Crystal record: MgCu2HfO4 (P-6m2)

MgCu2HfO4 was derived from MgCu2TiO4 (P-6m2; itself a randomly generated crystal) by replacing Ti by Hf.

Structure relaxed by PBE in the program VASP. Relaxed separately: the machine-learned potential PET-OMat-S.

Computing times, on virtual CPUs of a shared server
Method | k-points | One run
PBE (VASP) | 12×12×4 | 83 s on 2 CPUs
MS2 (VASP) | 12×12×4 | 8.8 min on 4 CPUs
PET-OMat-S | n/a | under 1 s on 1 CPU
One run is the wall time to compute the 8-atom cell from scratch, at fixed geometry with those k-points, plus any analysis of its bands, orbitals and charges, which differs between methods.

A machine-learned potential finds that this structure, once disturbed, distorts and gains at least 92 meV per atom. The density of states is a broadened average over interpolated bands, and can be 20% or more from the value at the Fermi level itself.

Formation energy (eV/atom): PBE gives −1.726
Volume per atom (Å³): PBE gives 12.42, PET-OMat-S gives 12.33
Bulk modulus (GPa): PET-OMat-S gives 132
Density of states at E_F (states/eV per atom): PBE gives 0.50

It has no band gap in PBE, and the states at the Fermi level are mainly Cu d.

At 0 K, PET-OMat-S finds it unstable, with imaginary vibration in a supercell of 32 atoms (down to 58i cm⁻¹).

The crystal is hexagonal, P-6m2 (No. 187), with a = 3.641 Å, c = 8.653 Å. Its sites are O 2i (2/3, 1/3, 0.262), 1b (0, 0, 1/2), 1a (0, 0, 0); Mg 1e (2/3, 1/3, 0); Hf 1f (2/3, 1/3, 1/2); Cu 2g (0, 0, 0.236).